Relaxed structures from a DFT study of these cases:
- an O vacancy with added H and F near the interface of amorphous SiO2 on amorphous InGaZnO4
- an O vacancy near the interface of amorphous SiO2 on amorphous InGaZnO4

They can include metastable forms and reference structures, such as a clean host or a free molecule. Learned potentials proposed many of the starting structures, and made any amorphous part.

A periodic cell (FGa20HIn20O149Si35Zn20, charge +2), relaxed in r2SCAN:
246
Lattice="11 0 0 0 11 0 0 0 26.3236" pbc="T T T"
O 4.832 10.316 0.01
O 6.946 4.557 0.062
Si 9.354 10.066 0.087
O 7.662 9.982 0.184
O 9.837 0.546 0.312
O 6.806 1.901 0.475
O 1.585 7.505 0.511
Zn 8.937 2.14 0.577
O 4.701 3.754 0.599
Zn 0.489 5.812 0.61
O 2.216 2.551 0.747
Ga 6.329 0.166 0.756
O 2.194 10.482 0.819
In 5.442 5.817 0.952
O 9.586 6.063 0.989
O 6.702 7.474 1.132
O 10.038 9.065 1.191
In 8.677 7.593 1.93
Ga 0.934 8.728 1.926
Zn 3.025 3.918 2.012
In 1.938 1.032 2.206
O 9.108 3.224 2.156
O 1.093 4.764 2.218
O 6.061 10.798 2.509
O 4.324 5.43 2.692
Zn 4.618 9.409 2.722
O 2.711 8.48 2.846
Ga 10.73 3.627 2.872
O 10.958 7.491 3.098
O 0.75 10.277 3.137
O 6.035 2.871 3.19
O 0.5 2.04 3.358
Zn 7.887 2.479 3.41
O 3.526 10.959 3.363
O 3.182 2.567 3.467
O 8.178 8.573 3.693
Ga 5.573 4.535 3.808
Zn 3.676 7.017 3.753
O 7.035 5.653 3.904
Zn 0.802 5.929 3.935
Zn 7.417 10.313 3.875
In 5.044 1.248 4.031
O 8.569 0.856 4.231
O 5.147 8.246 4.249
Ga 2.249 9.874 4.168
O 10.373 4.534 4.504
In 10.65 0.632 4.67
In 9.974 8.198 4.814
Zn 6.85 7.43 4.86
O 2.43 6.166 4.955
Ga 2.552 2.235 5.18
O 6.181 10.937 5.292
O 1.756 0.584 5.425
In 8.419 4.937 5.351
O 4.786 4.622 5.473
O 7.275 3.181 5.639
O 2.679 9.042 5.713
O 10.577 9.865 5.784
O 8.615 6.953 5.858
Zn 5.037 9.373 5.949
O 4.254 1.927 5.956
O 0.227 7.01 6.107
O 10.093 1.864 6.333
O 1.849 3.59 6.26
Zn 10.86 3.656 6.343
Ga 3.152 4.978 6.282
In 7.907 1.24 6.368
Ga 1.94 7.544 6.498
Ga 5.63 3.506 6.747
O 6.207 7.974 6.88
O 9.425 4.767 7.285
In 2.002 10.505 7.271
O 3.196 6.459 7.409
Ga 10.004 6.617 7.485
O 8.132 10.497 7.508
O 4.249 10.169 7.58
Ga 4.503 0.989 7.694
O 6.129 1.846 7.656
Zn 10.008 9.842 7.651
O 6.481 4.899 7.785
O 3.96 3.947 7.917
Ga 7.507 8.789 7.908
Zn 5.293 6.619 8.001
O 1.596 8.61 8.164
O 2.75 1.281 8.294
O 9.22 8.109 8.282
Zn 10.359 1.665 8.351
O 8.48 2.225 8.493
Ga 2.405 3.068 8.52
O 0.318 10.99 8.472
Ga 7.94 4.034 8.616
O 0.407 6.124 8.728
O 0.563 3.242 8.777
Ga 6.843 1.453 9.431
In 2.268 6.987 9.392
O 4.381 7.625 9.473
O 6.842 9.041 9.625
O 5.045 0.708 9.721
Ga 10.781 4.684 9.656
In 4.775 9.616 9.734
Zn 4.907 4.224 9.826
O 8.944 4.962 9.88
O 6.624 3.245 10.05
Zn 0.903 9.662 9.978
O 3.183 3.099 10.301
O 3.388 5.637 10.618
O 6.191 5.898 10.67
O 2.833 10.112 10.712
O 10.265 10.323 10.826
O 7.603 0.667 10.937
In 3.113 1.132 10.876
In 8.338 9.593 10.933
O 1.366 8.019 11.092
Ga 7.947 5.869 11.176
O 0.495 4.978 11.344
Ga 4.73 6.797 11.267
O 9.709 2.523 11.39
Zn 2.346 4.298 11.579
O 8.937 7.34 11.659
Ga 10.518 0.905 11.761
O 1.234 1.574 11.866
In 7.692 2.6 11.881
O 4.763 8.546 12.005
In 0.147 6.914 12.361
Zn 10.406 3.896 12.588
O 7.837 4.636 12.571
In 2.68 8.943 12.674
O 5.737 2.697 12.856
O 7.554 9.476 12.889
O 3.589 1.19 12.984
O 4.505 5.844 13.114
O 9.917 0.075 13.382
O 2.475 4.182 13.525
O 2.139 6.897 13.463
Ga 5.758 9.16 13.514
Zn 8.529 7.895 13.568
O 5.892 0.142 13.72
Si 5.008 1.49 13.693
In 6.074 4.59 13.658
O 10.249 5.547 13.685
O 10.409 8.418 13.676
O 1.378 10.211 13.693
Zn 7.905 0.191 13.773
In 1.778 1.962 13.881
Si 3.075 5.659 13.959
O 8.176 2.087 14.055
O 10.791 2.716 14.083
Si 10.849 9.918 14.098
O 6.648 7.66 14.382
O 4.082 9.146 14.463
Si 9.445 2.555 14.978
O 4.674 2.128 15.147
Si 9.797 5.457 15.228
O 6.39 5.229 15.52
O 8.679 6.64 15.485
O 9.11 4.036 15.564
O 3.452 5.681 15.557
Si 7.031 6.682 15.636
O 10.436 10.053 15.676
O 1.766 1.762 15.865
Si 4.008 9.538 16.041
O 9.681 1.542 16.215
O 0.092 5.68 16.158
O 5.37 10.367 16.339
O 2.666 10.318 16.435
O 7.912 10.663 16.358
Si 9.508 10.986 16.599
Si 4.809 2.247 16.765
Si 2.312 0.808 17.008
O 4.131 8.256 17.013
O 4.51 3.776 17.111
Si 3.621 5.1 17.062
O 6.63 7.34 17.054
Si 6.547 0.069 17.174
O 6.286 1.674 17.152
O 3.731 1.371 17.583
O 2.135 4.88 17.67
Si 0.621 5.483 17.655
Si 5.246 7.485 17.867
O 4.487 6.054 18.144
O 9.865 10.723 18.142
O 1.297 0.728 18.262
O 0.655 6.962 18.323
O 10.608 4.534 18.491
O 6.58 10.546 18.704
Si 10.889 0.612 19.032
O 10.138 2.028 19.243
O 5.704 8.123 19.293
F 5.602 3.224 19.583
O 2.674 8.186 19.584
Si 10.364 3.534 19.735
Si 1.294 7.34 19.741
H 4.82 5.806 19.781
Si 5.912 9.657 19.869
O 4.389 10.086 20.258
O 3.174 3.729 20.477
O 1.692 5.962 20.489
O 0.132 10.909 20.454
O 0.288 8.253 20.615
O 0.681 3.51 20.66
O 9.14 4.041 20.689
O 5.012 5.471 20.718
Si 4.727 3.757 20.756
Si 3.358 8.984 20.822
Si 1.855 4.481 21.083
O 6.744 9.77 21.234
Si 0.607 9.672 21.357
O 4.101 7.832 21.738
O 2.205 9.721 21.661
O 5.146 3.133 22.136
Si 4.977 6.555 22.093
Si 8.914 3.923 22.29
O 6.525 6.846 22.275
O 7.687 2.925 22.593
O 1.978 4.665 22.673
O 8.887 8.005 22.806
O 10.862 9.738 22.764
Si 6.785 10.335 22.776
O 6.098 0.81 22.885
O 10.275 3.454 23.006
O 8.566 5.372 22.98
Si 6.251 2.395 23.092
O 8.364 10.571 23.095
O 4.369 5.603 23.239
Si 7.862 6.831 23.183
Si 9.443 9.415 23.42
O 6.125 9.281 23.785
Si 2.932 5.087 23.896
O 5.89 2.867 24.587
Si 10.647 3.473 24.592
O 2.401 6.408 24.667
O 0.821 2.392 24.834
O 3.045 3.751 24.807
O 7.527 6.863 24.772
O 9.669 9.313 25.004
O 3.074 0.972 25.132
O 2.882 9.12 25.076
O 10.969 4.966 25.18
O 9.2 3.197 25.316
Si 2.323 2.409 25.455
In 8.742 5.283 25.649
In 6.218 8.47 25.65
Si 2.785 7.608 25.706
Si 3.221 10.513 25.893
Si 6.028 3.216 26.17
O 4.337 7.28 26.177

A periodic cell (FGa20HIn20O149Si35Zn20, charge +2), relaxed in r2SCAN:
246
Lattice="11 0 0 0 11 0 0 0 26.3236" pbc="T T T"
O 6.917 4.551 0.021
Si 9.351 10.092 0.14
O 4.774 10.285 0.111
O 7.659 9.98 0.217
O 6.767 1.896 0.417
O 9.815 0.558 0.477
O 1.575 7.492 0.528
Zn 8.883 2.152 0.599
O 4.682 3.747 0.584
Zn 0.488 5.806 0.625
Ga 6.31 0.167 0.751
O 2.189 2.528 0.765
O 2.113 10.442 0.827
In 5.426 5.804 0.93
O 9.582 6.026 1.05
O 6.667 7.473 1.173
O 10.03 9.043 1.204
In 8.657 7.581 1.93
Ga 0.933 8.742 1.909
Zn 3.028 3.901 1.999
In 1.901 1.018 2.21
O 9.096 3.23 2.184
O 1.099 4.752 2.229
O 6.069 10.826 2.517
O 4.325 5.424 2.686
Zn 4.619 9.416 2.67
O 2.717 8.482 2.836
Ga 10.727 3.627 2.88
O 10.98 7.501 3.109
O 6.046 2.873 3.19
O 0.741 10.274 3.162
O 3.517 10.961 3.34
O 0.51 2.054 3.399
Zn 7.891 2.472 3.441
O 3.193 2.57 3.469
Zn 3.686 7.019 3.73
O 8.181 8.571 3.702
Ga 5.578 4.538 3.795
O 7.039 5.659 3.912
Zn 0.816 5.933 3.918
Zn 7.412 10.31 3.873
In 5.039 1.248 4.011
O 5.149 8.262 4.225
Ga 2.262 9.859 4.154
O 8.572 0.843 4.251
O 10.379 4.543 4.514
In 10.654 0.622 4.682
Zn 6.846 7.436 4.847
In 9.986 8.202 4.81
O 2.441 6.171 4.948
Ga 2.551 2.237 5.168
In 8.423 4.944 5.349
O 6.175 10.943 5.296
O 1.766 0.587 5.433
O 4.798 4.625 5.465
O 7.288 3.179 5.644
O 2.688 9.042 5.711
O 10.584 9.86 5.806
O 8.626 6.959 5.872
Zn 5.03 9.372 5.926
O 4.261 1.931 5.952
O 0.233 7.01 6.111
O 10.089 1.869 6.335
O 1.861 3.585 6.277
Zn 10.863 3.659 6.328
Ga 3.164 4.982 6.266
In 7.899 1.229 6.369
Ga 1.947 7.54 6.486
Ga 5.637 3.502 6.735
O 6.201 7.968 6.862
O 9.422 4.762 7.292
In 2.007 10.504 7.261
O 3.196 6.454 7.405
Ga 9.995 6.623 7.476
O 8.132 10.494 7.517
O 4.257 10.17 7.573
Ga 4.52 0.988 7.666
O 6.139 1.849 7.67
Zn 10.009 9.843 7.669
O 6.483 4.892 7.784
O 3.972 3.946 7.903
Ga 7.505 8.783 7.881
Zn 5.3 6.616 7.998
O 1.601 8.611 8.164
O 2.772 1.273 8.305
Zn 10.366 1.667 8.33
O 9.211 8.108 8.299
O 8.485 2.211 8.518
Ga 2.404 3.069 8.476
O 0.332 10.999 8.47
Ga 7.949 4.027 8.599
O 0.392 6.128 8.729
O 0.565 3.239 8.763
In 2.26 6.971 9.378
Ga 6.859 1.444 9.463
O 4.367 7.634 9.458
Ga 10.776 4.673 9.642
O 6.823 9.032 9.597
O 5.073 0.695 9.738
In 4.767 9.617 9.711
Zn 4.909 4.227 9.787
O 8.94 4.945 9.886
Zn 0.908 9.64 9.949
O 6.623 3.245 10.053
O 3.178 3.092 10.269
O 3.407 5.63 10.585
O 6.198 5.93 10.61
O 2.831 10.098 10.705
In 3.103 1.125 10.807
O 10.227 10.263 10.757
In 8.323 9.512 10.904
O 7.65 0.678 10.999
O 1.361 8.012 11.09
Ga 7.938 5.875 11.155
Ga 4.734 6.81 11.232
O 0.523 4.976 11.312
O 9.736 2.551 11.376
Ga 10.438 0.869 11.637
Zn 2.385 4.281 11.556
O 8.933 7.338 11.653
O 1.189 1.448 11.786
In 7.72 2.683 11.864
O 4.752 8.55 12.008
In 0.141 6.889 12.339
Zn 10.606 3.823 12.6
O 7.786 4.692 12.582
In 2.675 8.943 12.653
O 5.714 2.708 12.829
O 3.566 1.163 12.945
O 7.518 9.436 12.86
O 4.503 5.896 13.075
O 9.9 0.048 13.31
Zn 7.869 0.224 13.547
O 2.449 4.24 13.464
O 2.131 6.955 13.477
Ga 5.734 9.153 13.527
Si 4.982 1.496 13.643
In 6.024 4.606 13.643
Zn 8.504 7.871 13.572
O 5.867 0.15 13.709
O 10.291 5.494 13.662
O 10.4 8.396 13.659
O 1.344 10.229 13.724
In 1.644 1.526 13.835
Si 3.058 5.681 13.888
O 8.169 2.079 14
O 10.812 2.62 14.086
Si 10.789 9.899 14.079
O 6.617 7.675 14.429
O 4.06 9.162 14.486
Si 9.434 2.515 14.943
O 4.659 2.166 15.111
Si 9.799 5.424 15.193
O 8.664 6.603 15.411
O 9.115 4.001 15.52
O 6.367 5.211 15.518
O 3.488 5.615 15.484
Si 7.021 6.662 15.647
O 10.382 10.045 15.651
O 1.764 1.661 15.819
Si 4.013 9.512 16.078
O 9.618 1.514 16.195
O 0.057 5.672 16.164
O 5.329 10.425 16.358
O 7.889 10.598 16.442
O 2.656 10.256 16.509
Si 9.474 10.964 16.615
Si 4.812 2.123 16.701
Si 2.276 0.761 17.016
Si 3.587 5.166 17.009
O 4.21 8.24 17.036
O 6.679 7.276 17.098
Si 6.539 0.029 17.231
O 6.282 1.653 17.169
O 4.612 3.757 17.166
O 3.689 1.394 17.558
O 2.132 4.83 17.587
Si 0.621 5.479 17.65
Si 5.291 7.431 17.921
H 5.148 3.9 17.991
O 4.5 6.007 18.043
O 9.885 10.73 18.147
O 1.286 0.757 18.276
O 0.735 6.965 18.283
O 10.649 4.535 18.523
O 6.529 10.545 18.761
Si 10.879 0.637 19.054
O 10.123 2.051 19.249
O 5.746 8.093 19.323
F 5.624 3.483 19.497
O 2.715 8.086 19.669
Si 10.412 3.539 19.781
Si 1.279 7.337 19.753
Si 5.908 9.613 19.932
O 4.387 10.013 20.322
O 3.228 3.893 20.371
O 1.487 5.947 20.534
O 0.265 8.318 20.54
O 0.145 10.957 20.476
O 0.75 3.447 20.676
O 9.198 4.086 20.718
Si 4.776 3.985 20.763
O 5.15 5.533 20.934
Si 3.375 8.902 20.917
Si 1.89 4.491 21.072
O 6.76 9.749 21.281
Si 0.614 9.693 21.35
O 2.2 9.693 21.675
O 4.093 7.812 21.896
O 5.112 3.063 22.014
Si 5.024 6.53 22.204
Si 8.912 3.965 22.311
O 6.528 6.995 22.478
O 7.657 2.994 22.572
O 2.091 4.66 22.655
O 10.884 9.766 22.763
Si 6.803 10.364 22.807
O 6.123 0.836 22.859
O 8.948 8.033 22.88
Si 6.213 2.427 23.026
O 10.264 3.461 23.029
O 8.575 5.406 23.021
O 8.387 10.603 23.102
Si 7.909 6.877 23.268
O 4.437 5.626 23.438
Si 9.477 9.467 23.449
Si 2.972 5.074 23.936
O 6.133 9.39 23.883
O 5.833 2.893 24.528
Si 10.627 3.443 24.614
O 2.354 6.368 24.705
O 3.007 3.72 24.836
O 0.789 2.35 24.855
O 7.633 6.914 24.874
O 9.724 9.432 25.032
O 2.86 9.098 25.091
O 3.05 0.939 25.171
O 10.951 4.929 25.224
O 9.174 3.166 25.326
Si 2.294 2.381 25.471
In 8.752 5.259 25.689
Si 2.768 7.582 25.711
In 6.222 8.456 25.673
Si 3.179 10.479 25.925
Si 5.99 3.215 26.111
O 4.324 7.271 26.183

A periodic cell (FGa20HIn20O149Si35Zn20), relaxed in r2SCAN:
246
Lattice="11 0 0 0 11 0 0 0 26.3236" pbc="T T T"
Si 9.326 10.085 0.104
O 4.764 10.31 0.053
O 7.635 9.966 0.187
O 9.779 0.551 0.458
O 6.746 1.891 0.459
O 1.56 7.488 0.525
Zn 8.854 2.147 0.62
O 4.654 3.735 0.591
Zn 0.467 5.789 0.576
Ga 6.289 0.149 0.738
O 2.163 2.527 0.725
O 2.118 10.45 0.81
In 5.405 5.794 0.915
O 9.565 6.007 1.017
O 6.685 7.441 1.108
O 10.016 9.03 1.158
In 8.658 7.569 1.905
Ga 0.926 8.726 1.905
Zn 3 3.888 1.984
In 1.899 1.018 2.193
O 9.044 3.239 2.193
O 1.066 4.741 2.196
O 6.057 10.773 2.501
O 4.31 5.415 2.674
Zn 4.612 9.383 2.707
O 2.719 8.466 2.835
Ga 10.692 3.62 2.864
O 10.96 7.483 3.087
O 0.737 10.253 3.134
O 6.004 2.845 3.177
O 0.448 2.02 3.327
O 3.512 10.941 3.33
O 3.144 2.546 3.446
Zn 7.859 2.476 3.473
Zn 3.672 6.999 3.747
O 8.166 8.544 3.675
Ga 5.549 4.513 3.789
O 7.015 5.623 3.915
Zn 0.799 5.912 3.908
Zn 7.405 10.282 3.873
In 5.038 1.206 4.014
O 8.556 0.823 4.237
Ga 2.247 9.856 4.155
O 5.148 8.221 4.26
O 10.364 4.525 4.504
In 10.642 0.612 4.661
In 9.96 8.176 4.795
O 2.423 6.141 4.929
Zn 6.838 7.399 4.876
Ga 2.561 2.216 5.175
O 6.167 10.89 5.29
O 1.755 0.564 5.396
In 8.402 4.922 5.368
O 4.764 4.587 5.456
O 7.28 3.139 5.595
O 2.671 9.014 5.7
O 8.597 6.941 5.849
O 10.589 9.836 5.765
O 4.268 1.9 5.925
Zn 5.036 9.312 5.977
O 0.2 6.987 6.089
O 10.1 1.85 6.323
O 1.857 3.567 6.257
Zn 10.868 3.642 6.335
Ga 3.147 4.976 6.284
In 7.915 1.222 6.367
Ga 1.905 7.525 6.494
Ga 5.623 3.486 6.729
O 6.222 7.937 6.946
O 9.435 4.751 7.281
In 2 10.481 7.252
O 3.051 6.4 7.428
Ga 10.003 6.6 7.488
O 8.18 10.484 7.473
O 6.13 1.818 7.636
Zn 10.048 9.8 7.641
O 4.255 10.142 7.585
Ga 4.5 0.963 7.678
O 6.561 4.88 7.69
O 3.983 3.896 7.91
Ga 7.524 8.815 7.907
O 1.561 8.606 8.143
O 2.74 1.26 8.197
Zn 5.617 6.594 8.317
O 9.222 8.095 8.278
Zn 10.353 1.641 8.354
O 8.48 2.206 8.479
Ga 2.396 3.021 8.491
O 0.32 10.98 8.466
Ga 7.951 4.011 8.608
O 0.371 6.118 8.745
O 0.558 3.226 8.755
Ga 6.813 1.459 9.428
In 2.269 6.96 9.373
O 4.346 7.63 9.47
O 6.853 9.089 9.617
O 5.021 0.716 9.721
Ga 10.776 4.657 9.655
Zn 4.841 4.128 9.813
In 4.769 9.61 9.755
O 8.941 4.91 9.904
O 6.609 3.276 9.982
Zn 0.907 9.662 9.98
O 3.145 3.03 10.281
O 6.256 6.069 10.413
O 3.458 5.563 10.564
O 2.845 10.124 10.736
O 10.286 10.351 10.843
O 7.619 0.689 10.899
In 3.157 1.123 11.031
O 1.349 8.004 11.027
In 8.347 9.629 10.951
Ga 7.922 5.86 11.175
O 0.521 4.963 11.322
Ga 4.761 6.749 11.271
O 9.766 2.512 11.397
Zn 2.361 4.28 11.552
O 8.938 7.317 11.649
Ga 10.576 0.899 11.833
In 7.741 2.63 11.839
O 1.276 1.613 11.964
O 4.792 8.517 11.987
In 0.113 6.907 12.314
O 7.656 4.65 12.545
O 5.723 2.585 12.578
Zn 10.515 3.849 12.606
In 2.707 8.891 12.66
O 7.567 9.47 12.884
O 3.62 1.2 13.139
O 4.53 5.76 13.059
O 2.142 6.861 13.289
O 9.931 0.043 13.41
O 2.473 4.178 13.493
Ga 5.748 9.152 13.548
O 10.23 5.498 13.65
Zn 8.509 7.871 13.576
O 1.39 10.158 13.597
O 5.915 0.114 13.727
Si 5.12 1.513 13.676
O 10.403 8.387 13.66
Zn 7.926 0.164 13.818
In 5.963 4.329 13.778
Si 3.075 5.673 13.899
In 1.837 2.051 13.993
O 8.189 2.082 13.987
O 10.803 2.685 14.123
Si 10.891 9.875 14.085
O 6.605 7.663 14.35
O 4.054 9.061 14.453
O 5.17 2.453 15
Si 9.427 2.512 14.98
Si 9.732 5.435 15.189
O 8.6 6.608 15.377
O 9.081 3.999 15.546
O 6.3 5.241 15.496
O 3.304 5.858 15.479
Si 6.954 6.677 15.603
O 10.607 10.016 15.673
O 1.853 1.729 15.934
Si 4.088 9.438 16.056
O 9.642 1.451 16.166
O 10.964 5.76 16.158
O 5.585 10.042 16.206
O 2.852 10.366 16.465
O 8.121 10.358 16.478
Si 9.656 10.898 16.63
O 3.876 3.631 16.681
O 6.541 1.403 16.839
Si 5.184 2.509 16.773
Si 3.463 5.114 16.945
Si 2.634 0.89 17.042
O 6.611 7.311 17.038
O 4.096 8.188 17.072
Si 6.662 10.854 17.1
O 4.135 1.359 17.422
H 6.065 3.521 17.355
O 2.009 5.138 17.678
Si 0.488 5.635 17.67
O 4.514 5.881 17.949
Si 5.214 7.333 17.876
O 10.227 10.749 18.122
O 0.436 7.115 18.336
O 1.66 0.853 18.357
O 10.529 4.646 18.526
O 6.542 10.414 18.666
Si 0.19 0.718 19.002
O 10.336 2.09 19.112
O 5.673 7.995 19.299
F 5.503 3.155 19.641
O 2.579 8.148 19.61
Si 10.389 3.569 19.721
Si 1.123 7.447 19.747
Si 5.878 9.537 19.838
O 4.363 9.964 20.26
O 3.156 4.029 20.389
O 0.362 0.102 20.483
O 1.359 6.075 20.56
O 0.177 8.458 20.58
O 0.672 3.577 20.696
O 9.098 3.935 20.656
Si 4.707 3.898 20.761
O 5.267 5.402 20.933
Si 3.345 8.863 20.853
Si 1.815 4.621 21.061
O 6.709 9.705 21.218
Si 0.655 9.799 21.369
O 2.229 9.634 21.736
O 4.064 7.708 21.76
O 4.896 3.05 22.123
Si 5.038 6.472 22.12
Si 8.815 3.922 22.245
O 6.511 7.019 22.442
O 7.501 3.046 22.567
O 2.008 4.751 22.657
O 10.853 9.909 22.75
Si 6.742 10.343 22.727
O 6.058 0.815 22.781
O 8.96 8.05 22.831
O 8.571 5.416 22.893
Si 6.081 2.403 23.013
O 10.14 3.395 23.009
O 8.322 10.6 23.047
Si 7.917 6.879 23.184
O 4.418 5.636 23.398
Si 9.45 9.505 23.392
O 6.086 9.387 23.838
Si 2.957 5.089 23.902
O 5.767 2.78 24.562
Si 10.569 3.435 24.573
O 2.356 6.358 24.733
O 0.756 2.367 24.814
O 2.986 3.723 24.794
O 7.649 6.901 24.8
O 9.683 9.45 24.983
O 3.005 0.94 25.128
O 2.84 9.096 25.081
O 10.898 4.935 25.157
O 9.148 3.161 25.348
Si 2.263 2.389 25.429
In 6.228 8.438 25.611
In 8.714 5.256 25.656
Si 2.761 7.586 25.713
Si 3.167 10.489 25.895
Si 5.954 3.184 26.113
O 4.317 7.288 26.19
O 6.87 4.54 26.285

A periodic cell (FGa20HIn20O149Si35Zn20), relaxed in r2SCAN:
246
Lattice="11 0 0 0 11 0 0 0 26.3236" pbc="T T T"
O 6.957 4.543 0.024
Si 9.352 10.078 0.093
O 4.781 10.274 0.084
O 7.662 9.957 0.186
O 9.816 0.544 0.432
O 6.795 1.887 0.458
O 1.559 7.495 0.495
Zn 8.9 2.149 0.567
O 4.724 3.734 0.582
Zn 0.466 5.812 0.597
Ga 6.325 0.148 0.722
O 2.242 2.52 0.758
O 2.124 10.433 0.808
In 5.422 5.796 0.862
O 9.546 6.055 0.962
O 6.62 7.498 1.126
O 10.03 9.044 1.179
In 8.607 7.598 1.843
Ga 0.941 8.734 1.869
Zn 3.053 3.893 1.976
In 1.925 1.01 2.188
O 9.112 3.215 2.17
O 1.098 4.745 2.204
O 6.077 10.803 2.494
Zn 4.639 9.389 2.638
O 4.337 5.418 2.656
O 2.75 8.467 2.808
Ga 10.741 3.613 2.861
O 0.022 7.487 3.078
O 0.758 10.255 3.139
O 6.049 2.853 3.192
O 3.531 10.945 3.322
O 0.517 2.032 3.369
Zn 7.895 2.451 3.401
O 3.198 2.561 3.462
Zn 3.706 7.005 3.712
O 8.187 8.555 3.652
Ga 5.576 4.526 3.769
Zn 7.426 10.296 3.847
O 7.037 5.641 3.9
Zn 0.839 5.916 3.892
In 5.046 1.226 4.004
Ga 2.28 9.833 4.124
O 8.582 0.833 4.229
O 5.165 8.251 4.231
O 10.393 4.523 4.498
In 10.666 0.608 4.661
Zn 6.865 7.426 4.832
In 9.995 8.178 4.753
O 2.457 6.159 4.934
Ga 2.558 2.222 5.164
In 8.432 4.923 5.322
O 6.197 10.927 5.279
O 1.765 0.572 5.419
O 4.796 4.601 5.446
O 7.295 3.165 5.638
O 2.689 9.031 5.69
O 8.634 6.944 5.823
O 10.555 9.841 5.767
O 4.262 1.908 5.941
Zn 5.054 9.363 5.932
O 0.24 7.001 6.078
O 10.107 1.843 6.33
O 1.86 3.578 6.258
Zn 10.864 3.639 6.324
Ga 3.17 4.968 6.262
In 7.914 1.218 6.353
Ga 1.954 7.528 6.469
Ga 5.643 3.49 6.72
O 6.222 7.969 6.884
O 9.429 4.759 7.265
In 2.006 10.489 7.253
O 3.208 6.447 7.393
Ga 10.006 6.611 7.444
O 8.135 10.494 7.525
O 6.133 1.829 7.64
Zn 10.013 9.818 7.636
O 4.257 10.156 7.568
Ga 4.501 0.978 7.68
O 6.482 4.889 7.763
O 3.969 3.929 7.896
Ga 7.511 8.786 7.924
Zn 5.3 6.615 8
O 1.596 8.597 8.13
O 2.743 1.27 8.267
Zn 10.359 1.648 8.349
O 9.223 8.089 8.264
O 8.483 2.223 8.481
Ga 2.4 3.058 8.485
O 0.318 10.969 8.467
Ga 7.936 4.028 8.603
O 0.412 6.114 8.695
O 0.557 3.235 8.768
Ga 6.842 1.45 9.41
In 2.26 6.995 9.373
O 4.373 7.63 9.461
Ga 10.772 4.688 9.631
O 6.85 9.037 9.643
O 5.033 0.709 9.706
In 4.78 9.616 9.743
Zn 4.9 4.21 9.804
O 8.937 4.973 9.856
O 6.619 3.238 10.034
Zn 0.892 9.68 9.995
O 3.17 3.091 10.271
O 3.378 5.631 10.581
O 6.19 5.907 10.618
O 2.831 10.113 10.71
O 10.252 10.342 10.839
O 7.581 0.656 10.912
In 3.104 1.134 10.884
In 8.324 9.606 10.985
O 1.35 8.023 11.073
Ga 7.936 5.868 11.162
O 0.458 4.987 11.329
Ga 4.726 6.782 11.253
O 9.682 2.519 11.389
Zn 2.309 4.299 11.526
O 8.916 7.341 11.666
Ga 10.506 0.916 11.796
O 1.223 1.587 11.859
In 7.666 2.562 11.891
O 4.771 8.54 11.989
In 0.14 6.928 12.365
O 7.833 4.621 12.546
Zn 10.329 3.933 12.577
In 2.689 8.936 12.683
O 5.719 2.705 12.833
O 7.567 9.479 12.947
O 3.575 1.208 12.981
O 4.511 5.809 13.055
O 9.898 0.078 13.405
O 2.151 6.882 13.415
O 2.456 4.177 13.463
Ga 5.755 9.15 13.523
Zn 8.518 7.867 13.599
O 5.88 0.149 13.665
Si 4.999 1.498 13.691
In 6.083 4.575 13.679
O 10.241 5.573 13.698
O 10.396 8.423 13.688
O 1.361 10.197 13.654
Zn 7.886 0.17 13.933
In 1.776 2.032 13.87
Si 3.083 5.639 13.917
O 10.762 2.738 14.048
O 8.157 2.094 14.063
Si 10.845 9.923 14.11
O 6.607 7.621 14.359
O 4.085 9.116 14.458
Si 9.435 2.579 14.973
O 4.702 2.143 15.139
Si 9.784 5.49 15.249
O 6.403 5.213 15.526
O 3.475 5.627 15.487
O 8.647 6.666 15.469
O 9.101 4.059 15.552
Si 6.992 6.688 15.655
O 10.459 10.074 15.693
O 1.741 1.781 15.836
Si 4.025 9.554 16.041
O 9.692 1.566 16.197
O 0.049 5.74 16.192
O 2.66 10.34 16.336
O 5.402 10.393 16.251
O 7.93 10.683 16.311
Si 9.524 0.016 16.612
Si 4.83 2.242 16.781
Si 2.308 0.81 16.962
Si 3.631 5.086 17.032
O 6.593 7.366 17.047
O 6.315 1.666 17.122
O 4.529 3.765 17.094
O 4.146 8.353 17.084
Si 6.55 0.062 17.163
O 3.737 1.332 17.519
O 2.121 4.832 17.552
Si 0.663 5.524 17.669
Si 5.218 7.476 17.926
O 4.437 6.079 18.014
O 1.287 0.699 18.198
O 9.838 10.796 18.162
O 0.81 7.015 18.287
O 10.669 4.601 18.545
O 6.576 10.508 18.665
Si 10.916 0.657 19.041
O 10.228 2.096 19.262
O 5.735 8.126 19.315
H 6.112 4.263 19.686
O 2.785 8.156 19.695
Si 10.505 3.59 19.806
Si 1.391 7.337 19.759
F 5.171 2.262 19.861
Si 5.928 9.655 19.889
O 3.309 3.741 20.203
O 4.431 10.071 20.343
O 0.175 10.929 20.442
Si 4.96 3.797 20.495
O 1.643 5.936 20.479
O 0.346 8.28 20.57
O 0.834 3.515 20.69
O 9.265 4.104 20.739
O 4.702 5.528 20.946
Si 2.113 4.465 20.971
Si 3.435 8.954 20.96
O 6.821 9.799 21.218
Si 0.655 9.682 21.339
O 2.23 9.741 21.699
O 4.142 7.907 21.98
O 5.223 3.319 22.087
Si 4.961 6.493 22.146
Si 8.962 3.951 22.316
O 6.539 6.876 22.301
O 7.761 2.94 22.623
O 2.268 4.643 22.581
O 10.871 9.748 22.731
Si 6.805 10.415 22.743
O 6.125 0.881 22.801
O 8.904 8.023 22.845
Si 6.237 2.486 22.975
O 10.33 3.474 23.033
O 8.608 5.389 23.078
O 8.389 10.614 23.095
Si 7.854 6.854 23.186
Si 9.458 9.451 23.404
O 4.515 5.748 23.566
O 6.131 9.418 23.81
Si 3.059 5.083 23.895
O 5.9 2.844 24.543
Si 10.667 3.45 24.611
O 2.336 6.34 24.686
O 3.045 3.736 24.837
O 7.538 6.912 24.797
O 0.822 2.356 24.88
O 9.717 9.398 24.995
O 2.852 9.094 25.065
O 3.068 0.937 25.16
O 10.969 4.94 25.216
O 9.213 3.171 25.321
Si 2.34 2.396 25.453
In 8.745 5.276 25.57
In 6.175 8.453 25.58
Si 2.75 7.565 25.665
Si 3.184 10.471 25.895
Si 6.035 3.201 26.1
O 4.295 7.282 26.181
